Relaxed structures from a DFT study of these cases:
- rock-salt MgO with 8 Be for Mg in 16 formula units; one quasi-random cell, stress-free
- wurtzite MgO with 8 Be for Mg in 16 formula units; one quasi-random cell, stress-free
- wurtzite BeO; stress-free

They can include metastable forms, forms that only their symmetry keeps from distorting, and reference structures, such as a clean host or a free molecule. Many lattices were held, and may come from another functional. Learned potentials proposed many of the starting structures, and made any amorphous part.

A crystal, started in the rock salt structure (8 Be, 8 Mg and 16 O atoms), relaxed in PBEsol with the lattice free:
32
Lattice="4.1803 4.2651 4.4701 4.0864 4.0098 -4.119 -4.0939 3.9234 -4.2134" pbc="T T T"
O 0.61 7.911 -6.427
Be 2.145 8.489 -5.792
Be 0.63 6.535 -5.74
O 0.055 6.104 -4.358
Mg -1.945 6.033 -4.244
O 1.945 8.16 -4.209
Mg 1.993 5.567 -4.084
O 4.023 5.579 -4.123
Be -3.555 3.961 -3.939
O 4.039 10.516 -3.941
Mg 3.812 8.323 -3.815
Be 0.568 8.578 -3.648
O -1.996 5.979 -2.234
Mg 0.023 6.213 -2.218
O 1.956 5.595 -2.056
Mg -0.126 1.951 -2.028
Mg 3.992 5.814 -2.045
O 2.117 10.117 -1.953
O -0.196 4.04 -1.802
O 3.927 7.898 -1.845
O 6.103 10.024 -1.756
Be 1.346 4.292 -1.484
Be 2.554 8.631 -1.498
Be 4.331 7.526 -0.259
O 2.123 8.174 -0.089
O 1.674 4.087 0.045
O 3.972 6.033 0.072
O 5.794 7.884 0.136
Mg 1.984 6.147 0.231
Be 6.687 6.824 0.859
O 4.088 4.238 1.925
Mg 2.063 4.041 2.174

A crystal, started in the rock salt structure (8 Be, 8 Mg and 16 O atoms), relaxed in r2SCAN+rVV10 with the lattice free:
32
Lattice="4.1747 4.25 4.4243 4.0774 4.0003 -4.0778 -4.0881 3.9138 -4.1747" pbc="T T T"
O 0.544 7.883 -6.375
Be 0.611 6.517 -5.686
Be 2.13 8.461 -5.74
O 0.039 6.062 -4.318
Mg -1.945 6.03 -4.21
O 1.93 8.086 -4.179
O 4.008 5.609 -4.083
Mg 1.98 5.587 -4.043
Be -3.551 4.01 -3.904
O 4.018 10.403 -3.944
Mg 3.803 8.269 -3.789
Be 0.578 8.543 -3.6
O -2.015 5.953 -2.207
Mg 0.001 6.191 -2.163
Mg -0.131 1.951 -2.028
O 1.947 5.604 -2.026
Mg 3.973 5.805 -2.015
O 2.122 10.068 -1.947
O -0.185 4.027 -1.803
O 3.94 7.874 -1.81
O 6.085 10.012 -1.75
Be 1.348 4.298 -1.475
Be 2.587 8.616 -1.459
Be 4.398 7.485 -0.251
O 2.084 8.16 -0.089
O 1.68 4.073 0.038
O 3.982 6.024 0.093
O 5.832 7.874 0.139
Mg 1.973 6.143 0.213
Be 6.707 6.795 0.848
O 4.062 4.218 1.907
Mg 2.06 4.041 2.131

A crystal, started in the rock salt structure (8 Be, 8 Mg and 16 O atoms), relaxed in LDA with the lattice free:
32
Lattice="4.1319 4.1871 4.3793 4.0466 3.9606 -4.0653 -4.0487 3.8778 -4.1507" pbc="T T T"
O 0.572 7.803 -6.345
Be 0.594 6.43 -5.678
Be 2.115 8.346 -5.731
O 0.04 6.008 -4.297
Mg -1.938 5.945 -4.183
O 1.93 7.986 -4.16
O 3.995 5.533 -4.078
Mg 1.984 5.568 -4.029
Be -3.532 3.913 -3.896
O 3.992 10.352 -3.931
Mg 3.788 8.197 -3.789
Be 0.562 8.434 -3.615
O -1.988 5.884 -2.19
Mg 0.012 6.104 -2.174
Mg -0.124 1.932 -2.023
O 1.946 5.535 -2.019
Mg 3.964 5.747 -2.018
O 2.093 9.982 -1.954
O -0.185 3.983 -1.8
O 3.894 7.799 -1.836
O 6.036 9.891 -1.773
Be 1.359 4.211 -1.494
Be 2.515 8.499 -1.515
Be 4.284 7.456 -0.252
O 2.095 8.05 -0.111
O 1.672 4.019 0.031
O 3.954 5.954 0.075
O 5.746 7.804 0.12
Mg 1.97 6.048 0.187
Be 6.617 6.733 0.814
O 4.048 4.159 1.892
Mg 2.039 3.977 2.132

A crystal, started in the wurtzite structure (8 Be, 8 Mg and 16 O atoms), loosely relaxed in PBEsol with the lattice free:
32
Lattice="6.2097 0.0009 0.0243 0.02 5.2191 4.667 0.0184 -5.133 4.5727" pbc="T T T"
O 1.315 -0.931 1.583
O 4.88 -0.869 1.686
O 3.038 1.688 1.786
Mg 3.094 -1.64 1.998
Be 6.196 -1.677 2.235
Mg 4.696 0.96 2.283
Mg 1.437 0.878 2.468
O 0.15 -1.548 3.846
O 2.937 -1.502 4.014
O 0.036 3.447 4.088
O 4.769 1.138 4.224
Mg 3.057 -3.491 4.407
Mg 0.064 -3.412 4.383
O 1.325 0.884 4.435
O 3.361 3.413 4.456
Be 1.472 -0.854 4.622
Mg 4.705 -0.769 4.598
Be 4.798 4.301 4.684
Be 1.227 4.381 4.684
Be 6.178 1.851 4.762
Be 3.597 1.914 4.894
O 6.217 -3.161 6.347
O 1.424 -1.029 6.259
O 4.874 -0.746 6.529
Mg 1.512 0.868 6.547
O 3.36 1.602 6.45
O 6.044 1.906 6.476
Be 0.042 -1.649 6.909
Be 4.77 0.842 6.996
Mg 3.13 -1.621 7.052
O 1.552 0.632 8.571
O 4.723 0.726 8.653

A crystal, started in the wurtzite structure (8 Be, 8 Mg and 16 O atoms), relaxed in PBEsol with the lattice free:
32
Lattice="6.1887 -0.096 -0.005 -0.0856 5.2395 4.655 0.0809 -5.1716 4.5591" pbc="T T T"
O 1.366 -0.929 1.819
O 4.902 -0.93 1.913
O 3.024 1.682 1.952
O -0.016 1.984 2.044
Mg 3.128 -1.747 2.18
Be 0.047 -1.629 2.468
Mg 4.638 0.902 2.5
Mg 1.456 0.872 2.709
O 1.54 -4.614 4.127
O 0.23 -1.502 4.089
O 4.767 -4.594 4.203
O 3.013 -1.623 4.213
O 6.103 3.405 4.33
O 4.661 1.079 4.448
Mg 3.122 -3.582 4.56
Mg 0.138 -3.385 4.657
O 1.801 0.826 4.652
O 3.237 3.34 4.675
Be 1.65 -0.89 4.839
Mg 4.738 -0.837 4.792
Be 4.648 4.276 4.901
Be 1.133 4.416 4.916
Be 3.213 1.669 5.023
Be 5.767 2.012 5.062
O 1.45 -1.06 6.478
O 5.977 1.859 6.648
O 4.892 -0.815 6.723
O 3.297 1.527 6.722
Mg 1.436 0.835 6.759
Be 0.062 -1.657 7.128
Be 4.695 0.77 7.201
Mg 3.147 -1.688 7.25

A crystal, started in the wurtzite structure (8 Be, 8 Mg and 16 O atoms), loosely relaxed in r2SCAN+rVV10 with the lattice free:
32
Lattice="6.1727 -0.0989 -0.0056 -0.0884 5.2271 4.6265 0.0829 -5.1624 4.5347" pbc="T T T"
O 1.363 -0.922 1.812
O 4.884 -0.931 1.915
O 3.021 1.676 1.936
O -0.012 1.976 2.027
Mg 3.116 -1.745 2.164
Be 0.049 -1.622 2.462
Mg 4.629 0.899 2.479
Mg 1.458 0.874 2.687
O 1.532 -4.602 4.108
O 0.225 -1.504 4.074
O 4.755 -4.589 4.187
O 3.005 -1.626 4.188
O 6.085 3.392 4.309
O 4.652 1.07 4.419
Mg 3.114 -3.576 4.525
Mg 0.135 -3.378 4.623
O 1.799 0.821 4.622
O 3.237 3.325 4.645
Be 1.649 -0.893 4.814
Mg 4.723 -0.84 4.752
Be 4.625 4.264 4.877
Be 1.106 4.42 4.892
Be 3.205 1.661 4.99
Be 5.748 2.004 5.033
O 1.453 -1.057 6.448
O 5.968 1.847 6.609
O 4.874 -0.82 6.677
Mg 1.434 0.83 6.718
O 3.285 1.524 6.693
Be 0.067 -1.66 7.082
Mg 3.143 -1.693 7.205
Be 4.678 0.756 7.161

A crystal, started in the wurtzite structure (8 Be, 8 Mg and 16 O atoms), loosely relaxed in LDA with the lattice free:
32
Lattice="6.0169 -0.0091 0.0007 -0.0066 5.1539 4.667 0.0117 -5.0835 4.567" pbc="T T T"
O 1.319 -0.907 1.834
O 4.74 -0.85 1.866
O 2.954 1.7 1.992
O 6.012 1.949 2.023
Mg 3.038 -1.67 2.24
Be 0.019 -1.634 2.44
Mg 4.544 0.93 2.543
Mg 1.419 0.855 2.706
O 0.173 -1.492 4.079
O 1.509 -4.542 4.151
O 4.582 -4.445 4.183
O 2.892 -1.498 4.239
O 0.03 3.417 4.332
O 4.544 1.157 4.46
Mg 2.994 -3.446 4.638
Mg 0.093 -3.361 4.671
O 1.509 0.955 4.682
O 3.032 3.391 4.677
Be 1.501 -0.842 4.856
Mg 4.582 -0.731 4.856
Be 1.4 4.243 4.909
Be 4.661 4.276 4.9
Be 3.128 1.767 5.042
Be 5.905 1.909 5.002
O 1.375 -1.006 6.461
O 3.214 1.567 6.679
O 5.844 1.899 6.667
O 4.724 -0.729 6.761
Mg 1.429 0.842 6.853
Be 0.039 -1.629 7.167
Be 4.591 0.85 7.204
Mg 3.032 -1.605 7.273
